Relaxed structures from a DFT study of these cases:
- Fe on Ni's site in NiSi (Pnma)
- Fe on Si's site in NiSi (Pnma)

They can include metastable forms and reference structures, such as a clean host or a free molecule. Learned potentials proposed many of the starting structures, and made any amorphous part.

A periodic cell (FeNi95Si96), relaxed in r2SCAN:
192
Lattice="-10.2237 10.0283 0 10.2237 10.0283 0 0 -10.0283 -11.1466" pbc="T T T"
Si 0.918 -5.846 -10.684
Si -4.199 -2.507 -10.684
Si 0.922 -2.507 -10.684
Si 5.989 -2.507 -10.729
Si -9.31 0.834 -10.683
Si -4.196 0.838 -10.682
Si 0.918 0.832 -10.684
Si 6.023 0.832 -10.679
Si -4.201 4.182 -10.679
Si 0.913 4.18 -10.683
Si 6.027 4.176 -10.682
Si 0.917 7.521 -10.68
Ni -2.597 -4.176 -10.093
Ni 2.531 -4.181 -10.098
Ni -7.704 -0.837 -10.092
Ni -2.597 -0.838 -10.093
Ni 2.531 -0.833 -10.098
Ni 7.619 -0.849 -10.088
Ni -7.709 2.509 -10.092
Ni -2.596 2.51 -10.092
Ni 2.515 2.505 -10.092
Ni 7.628 2.504 -10.092
Ni -2.604 5.863 -10.088
Ni 2.52 5.851 -10.092
Ni -0.04 -7.521 -9.415
Ni -0.037 -4.176 -9.415
Ni -5.151 -0.835 -9.416
Ni -0.037 -0.838 -9.415
Ni 5.074 -0.833 -9.402
Ni -5.15 2.507 -9.411
Ni -0.04 2.507 -9.415
Ni 5.073 2.507 -9.411
Ni -5.15 5.847 -9.402
Ni -0.039 5.85 -9.412
Ni 5.073 5.849 -9.416
Ni -0.039 9.193 -9.412
Si -1.64 -5.849 -8.826
Si -1.641 -2.507 -8.821
Si 3.48 -2.507 -8.831
Si -6.755 0.837 -8.825
Si -1.64 0.834 -8.826
Si 3.472 0.836 -8.822
Si 8.58 0.831 -8.826
Si -6.751 4.178 -8.822
Si -1.643 4.183 -8.826
Si 3.469 4.177 -8.825
Si -1.641 7.521 -8.82
Si 3.471 7.521 -8.821
Si 1.646 -4.178 -7.902
Si -3.472 -0.836 -7.895
Si 1.646 -0.836 -7.902
Si -8.584 2.507 -7.896
Si -3.467 2.507 -7.897
Si 1.639 2.507 -7.896
Si 6.757 2.507 -7.897
Si -3.471 5.848 -7.892
Si 1.641 5.851 -7.896
Si 6.751 5.851 -7.895
Si -3.471 9.194 -7.892
Si 1.641 9.192 -7.896
Ni 0.04 -5.847 -7.307
Ni 0.041 -2.507 -7.307
Ni -5.073 0.838 -7.313
Ni 0.04 0.833 -7.307
Ni 5.152 0.841 -7.303
Ni -5.072 4.174 -7.303
Ni 0.038 4.179 -7.306
Ni 5.151 4.176 -7.313
Ni -5.073 7.521 -7.301
Ni 0.038 7.521 -7.305
Ni 5.151 7.521 -7.306
Ni 0.038 10.864 -7.306
Ni -2.521 -2.507 -6.624
Ni 2.596 -2.507 -6.631
Ni -2.514 0.834 -6.63
Ni 2.595 0.836 -6.626
Ni -7.628 4.178 -6.626
Ni -2.516 4.176 -6.625
Ni 2.594 4.182 -6.628
Ni 7.709 4.18 -6.63
Ni -2.518 7.521 -6.625
Ni 2.595 7.521 -6.627
Ni -2.516 10.866 -6.625
Ni 2.594 10.861 -6.628
Si -0.914 -4.177 -6.037
Si -0.914 -0.838 -6.037
Si 4.198 -0.834 -6.038
Si -6.028 2.504 -6.036
Si -0.913 2.505 -6.037
Si 4.196 2.51 -6.036
Si -6.025 5.848 -6.038
Si -0.917 5.849 -6.037
Si 4.199 5.847 -6.036
Si -0.917 9.194 -6.037
Si 4.199 9.195 -6.036
Si -0.913 12.537 -6.037
Si 0.916 -2.507 -5.109
Si -4.194 0.84 -5.118
Si 0.915 0.837 -5.111
Si -4.197 4.175 -5.109
Si 0.917 4.179 -5.108
Si 6.03 4.174 -5.118
Si -4.199 7.521 -5.107
Si 0.908 7.521 -5.109
Si 6.021 7.521 -5.093
Si -4.197 10.868 -5.109
Si 0.917 10.863 -5.108
Si 0.915 14.206 -5.111
Ni -2.593 -0.84 -4.519
Ni 2.519 -0.835 -4.519
Ni -2.593 2.502 -4.518
Ni 2.516 2.508 -4.519
Ni -7.705 5.849 -4.519
Ni -2.597 5.85 -4.518
Ni 2.514 5.866 -4.518
Ni 7.631 5.854 -4.519
Ni -2.597 9.193 -4.518
Ni 2.514 9.177 -4.518
Ni -2.593 12.54 -4.518
Ni 2.516 12.534 -4.519
Ni 5.071 5.825 -3.859
Ni 5.071 9.217 -3.859
Ni -0.037 -0.832 -3.841
Ni -5.15 2.504 -3.842
Ni -0.04 2.504 -3.839
Ni 5.073 2.51 -3.842
Ni -5.151 5.847 -3.839
Ni -0.044 5.845 -3.841
Ni -5.151 9.196 -3.839
Ni -0.044 9.197 -3.841
Ni -0.04 12.538 -3.839
Ni -0.037 15.874 -3.841
Si -1.644 4.175 -3.25
Si 3.463 4.184 -3.251
Si -6.753 7.521 -3.25
Si 8.592 7.521 -3.258
Si -1.644 10.868 -3.25
Si 3.463 10.858 -3.251
Si -1.651 0.824 -3.243
Si 3.471 0.839 -3.25
Si -6.753 4.175 -3.25
Si -1.639 7.521 -3.249
Si 3.509 7.521 -3.229
Si -1.651 14.218 -3.243
Si -3.468 2.501 -2.322
Si 1.642 2.51 -2.321
Si -3.471 5.849 -2.322
Si 1.636 5.845 -2.325
Si 6.717 5.882 -2.308
Si -8.584 9.191 -2.322
Si -3.471 9.193 -2.322
Si 1.636 9.197 -2.325
Si 6.717 9.161 -2.308
Si -3.468 12.542 -2.322
Si 1.642 12.533 -2.321
Si 1.64 15.879 -2.322
Ni 0.038 0.836 -1.733
Ni -5.072 4.171 -1.732
Ni 0.036 4.173 -1.733
Ni 5.149 4.167 -1.734
Ni -5.073 7.521 -1.732
Ni 0.047 7.521 -1.735
Fe 5.155 7.521 -1.721
Ni -5.072 10.872 -1.732
Ni 0.036 10.869 -1.733
Ni 5.149 10.875 -1.734
Ni 0.038 14.207 -1.733
Ni 0.034 17.55 -1.731
Ni -2.518 4.179 -1.053
Ni 2.6 4.184 -1.053
Ni -7.627 7.521 -1.053
Ni -2.518 7.521 -1.053
Ni 2.581 7.521 -1.064
Ni 7.729 7.521 -1.054
Ni 7.701 10.849 -1.054
Ni -7.629 10.863 -1.053
Ni -2.518 10.864 -1.053
Ni 2.6 10.858 -1.053
Ni -2.523 14.221 -1.054
Ni 2.594 14.207 -1.053
Si -0.92 2.502 -0.464
Si -6.025 5.846 -0.466
Si -0.913 5.85 -0.463
Si 4.221 5.876 -0.481
Si -6.025 9.196 -0.466
Si -0.913 9.193 -0.463
Si 4.221 9.166 -0.481
Si 9.307 9.193 -0.458
Si -6.029 12.539 -0.459
Si -0.92 12.54 -0.464
Si 4.195 12.532 -0.459
Si -0.916 15.878 -0.458

A periodic cell (FeNi96Si95, net moment 3.8 μB), relaxed in r2SCAN:
192
Lattice="-10.2237 10.0283 0 10.2237 10.0283 0 0 -10.0283 -11.1466" pbc="T T T"
Si 0.909 -5.854 -10.675
Si -4.195 -2.507 -10.675
Si 0.923 -2.507 -10.687
Si 6.027 -2.507 -10.711
Si -9.311 0.827 -10.679
Si -4.192 0.835 -10.676
Si 0.909 0.84 -10.675
Si 6.022 0.842 -10.685
Si -4.202 4.172 -10.685
Si 0.913 4.188 -10.679
Si 6.032 4.179 -10.676
Si 0.905 7.521 -10.706
Ni -2.592 -4.174 -10.085
Ni 2.523 -4.18 -10.102
Ni -7.707 -0.847 -10.094
Ni -2.592 -0.84 -10.085
Ni 2.523 -0.834 -10.102
Ni 7.624 -0.839 -10.1
Ni -7.713 2.498 -10.086
Ni -2.594 2.508 -10.092
Ni 2.511 2.516 -10.086
Ni 7.63 2.506 -10.092
Ni -2.6 5.853 -10.1
Ni 2.516 5.861 -10.094
Ni -0.038 -7.529 -9.41
Ni -0.036 -4.177 -9.415
Ni -5.145 -0.833 -9.408
Ni -0.036 -0.838 -9.415
Ni 5.074 -0.84 -9.427
Ni -5.153 2.505 -9.408
Ni -0.038 2.515 -9.41
Ni 5.07 2.509 -9.408
Ni 5.079 5.847 -9.408
Ni -5.149 5.855 -9.427
Ni -0.041 5.86 -9.418
Ni -0.041 9.183 -9.418
Si -1.64 -5.848 -8.824
Si -1.636 -2.507 -8.815
Si 3.474 -2.507 -8.834
Si -6.755 0.827 -8.82
Si -1.64 0.834 -8.824
Si 3.472 0.837 -8.83
Si 8.582 0.83 -8.827
Si -6.752 4.178 -8.83
Si -1.641 4.184 -8.827
Si 3.468 4.187 -8.82
Si -1.647 7.521 -8.825
Si 3.479 7.521 -8.814
Si 1.648 -4.18 -7.905
Si -3.477 -0.849 -7.864
Si 1.648 -0.834 -7.905
Si -8.577 2.494 -7.89
Si -3.469 2.508 -7.899
Si 1.646 2.52 -7.89
Si 6.755 2.506 -7.899
Si -3.474 5.85 -7.903
Si 1.644 5.862 -7.896
Si 6.747 5.863 -7.864
Si -3.474 9.192 -7.903
Si 1.644 9.18 -7.896
Ni 0.048 -5.858 -7.314
Ni 0.059 -2.507 -7.312
Ni -5.073 0.843 -7.311
Ni 0.048 0.843 -7.314
Ni 5.15 0.837 -7.309
Ni -5.073 4.177 -7.309
Ni 0.04 4.189 -7.309
Ni 5.151 4.171 -7.311
Ni -5.073 7.521 -7.309
Ni 0.035 7.521 -7.306
Ni 5.15 7.521 -7.308
Ni 0.04 10.853 -7.309
Ni -2.476 -2.507 -6.634
Ni 2.599 -2.507 -6.633
Ni -2.507 0.846 -6.636
Ni 2.598 0.834 -6.632
Ni -7.626 4.18 -6.632
Ni -2.519 4.18 -6.63
Ni 2.605 4.199 -6.625
Ni 7.716 4.168 -6.636
Ni -2.521 7.521 -6.629
Ni 2.609 7.521 -6.616
Ni 2.605 10.843 -6.625
Ni -2.519 10.863 -6.63
Si -0.901 -4.182 -6.048
Si -0.901 -0.833 -6.048
Si 4.2 -0.834 -6.039
Si -6.031 2.506 -6.04
Si -0.907 2.515 -6.04
Si 4.192 2.508 -6.04
Si -6.024 5.849 -6.039
Si -0.916 5.854 -6.035
Si 4.245 5.866 -5.992
Si -0.916 9.189 -6.035
Si 4.245 9.177 -5.992
Si -0.907 12.528 -6.04
Si 0.924 -2.507 -5.111
Si -4.193 0.827 -5.126
Si 0.913 0.834 -5.116
Si -4.199 4.171 -5.11
Si 0.916 4.178 -5.114
Si 6.03 4.187 -5.126
Si -4.198 7.521 -5.11
Si 0.922 7.521 -5.106
Si -4.199 10.871 -5.11
Si 0.916 10.864 -5.114
Si 0.913 14.208 -5.116
Fe 6.006 7.521 -4.956
Ni -2.559 -0.761 -4.534
Ni 2.522 -0.834 -4.521
Ni -2.592 2.508 -4.523
Ni 2.511 2.491 -4.524
Ni -7.702 5.848 -4.521
Ni -2.596 5.847 -4.518
Ni 2.502 5.835 -4.516
Ni 7.665 5.775 -4.534
Ni -2.596 9.195 -4.518
Ni 2.502 9.208 -4.516
Ni -2.592 12.534 -4.523
Ni 2.511 12.551 -4.524
Ni -0.026 -0.835 -3.849
Ni -5.149 2.495 -3.842
Ni -0.038 2.508 -3.841
Ni 5.075 2.52 -3.842
Ni 4.988 5.698 -3.771
Ni -5.149 5.847 -3.841
Ni -0.042 5.849 -3.838
Ni -5.149 9.195 -3.841
Ni -0.042 9.193 -3.838
Ni 4.988 9.344 -3.771
Ni -0.038 12.534 -3.841
Ni -0.026 15.878 -3.849
Si -6.747 7.521 -3.25
Si -1.641 7.521 -3.251
Si 3.499 7.521 -3.294
Si 8.536 7.521 -3.336
Si -1.627 0.848 -3.241
Si 3.475 0.835 -3.247
Si 3.425 4.134 -3.221
Si -6.749 4.179 -3.247
Si -1.639 4.177 -3.248
Si -1.639 10.865 -3.248
Si 3.425 10.908 -3.221
Si -1.627 14.194 -3.241
Si 6.739 5.836 -2.373
Si 6.739 9.206 -2.373
Si -3.463 2.507 -2.322
Si 1.634 2.495 -2.315
Si -3.471 5.848 -2.321
Si 1.644 5.854 -2.324
Si -8.586 9.183 -2.326
Si -3.471 9.194 -2.321
Si 1.644 9.189 -2.324
Si -3.463 12.535 -2.322
Si 1.634 12.547 -2.315
Si 1.638 15.888 -2.326
Ni 5.157 7.521 -1.772
Ni 0.007 17.55 -1.763
Ni 0.042 0.831 -1.728
Ni 5.141 4.137 -1.709
Ni -5.071 4.175 -1.729
Ni 0.038 4.177 -1.728
Ni -5.067 7.521 -1.73
Ni 0.039 7.521 -1.733
Ni -5.071 10.867 -1.729
Ni 0.038 10.865 -1.728
Ni 5.141 10.906 -1.709
Ni 0.042 14.212 -1.728
Ni -2.516 4.181 -1.052
Ni -7.626 7.521 -1.056
Ni -2.518 7.521 -1.053
Ni 2.603 7.521 -1.064
Ni 7.694 7.521 -1.094
Ni -7.631 10.849 -1.051
Ni -2.516 10.862 -1.052
Ni 7.706 10.855 -1.055
Ni -2.518 14.215 -1.055
Ni 2.593 14.221 -1.051
Ni 2.585 4.172 -1.042
Ni 2.585 10.871 -1.042
Si -0.917 2.503 -0.462
Si 4.201 5.846 -0.485
Si -6.02 5.851 -0.458
Si -0.914 5.852 -0.46
Si -6.02 9.191 -0.458
Si -0.914 9.191 -0.46
Si 4.201 9.197 -0.485
Si 9.3 9.182 -0.474
Si -0.917 12.54 -0.462
Si -0.924 15.888 -0.474
Si -6.035 12.519 -0.446
Si 4.189 12.552 -0.446
